Relaxed structures: Cu3Sn with Pd on 6 of 30 Cu sites and Zn on 2 of 10 Sn sites

The cell and atoms relaxed within their starting symmetry. The learned potential PET-MAD chose the sites of any additives.

The crystal (Cu24Pd6Sn8Zn2), relaxed in r2SCAN:
{"group": "Pm", "cell": {"a": 5.481, "b": 4.365, "c": 23.636, "beta": 96.48}, "sites": [["Cu", "1a", 0.0192, 0, 0.0522], ["Cu", "1a", 0.1314, 0, 0.7797], ["Cu", "1a", 0.1376, 0, 0.2545], ["Cu", "1a", 0.2155, 0, 0.9601], ["Cu", "1a", 0.2316, 0, 0.4633], ["Cu", "1a", 0.3323, 0, 0.6693], ["Cu", "1a", 0.3326, 0, 0.1607], ["Cu", "1a", 0.4263, 0, 0.8707], ["Cu", "1a", 0.4412, 0, 0.3653], ["Cu", "1a", 0.5432, 0, 0.5716], ["Cu", "1a", 0.7313, 0, 0.9598], ["Cu", "1a", 0.8228, 0, 0.1586], ["Cu", "1b", 0.0768, 0.5, 0.6398], ["Cu", "1b", 0.1609, 0.5, 0.8428], ["Cu", "1b", 0.2474, 0.5, 0.024], ["Cu", "1b", 0.3613, 0.5, 0.2241], ["Cu", "1b", 0.5593, 0.5, 0.1299], ["Cu", "1b", 0.6688, 0.5, 0.3347], ["Cu", "1b", 0.6726, 0.5, 0.844], ["Cu", "1b", 0.768, 0.5, 0.0245], ["Cu", "1b", 0.7699, 0.5, 0.5413], ["Cu", "1b", 0.8819, 0.5, 0.7491], ["Cu", "1b", 0.9625, 0.5, 0.9338], ["Cu", "1b", 0.9758, 0.5, 0.4328], ["Pd", "1a", 0.0409, 0, 0.5712], ["Pd", "1a", 0.6335, 0, 0.7746], ["Pd", "1a", 0.94, 0, 0.3643], ["Pd", "1b", 0.4727, 0.5, 0.4329], ["Pd", "1b", 0.5748, 0.5, 0.6405], ["Pd", "1b", 0.8629, 0.5, 0.229], ["Sn", "1a", 0.5231, 0, 0.058], ["Sn", "1a", 0.628, 0, 0.2626], ["Sn", "1a", 0.7421, 0, 0.4685], ["Sn", "1a", 0.8455, 0, 0.6748], ["Sn", "1b", 0.0603, 0.5, 0.1266], ["Sn", "1b", 0.1762, 0.5, 0.3288], ["Sn", "1b", 0.2754, 0.5, 0.536], ["Sn", "1b", 0.3653, 0.5, 0.7429], ["Zn", "1a", 0.9278, 0, 0.8696], ["Zn", "1b", 0.4613, 0.5, 0.9332]]}
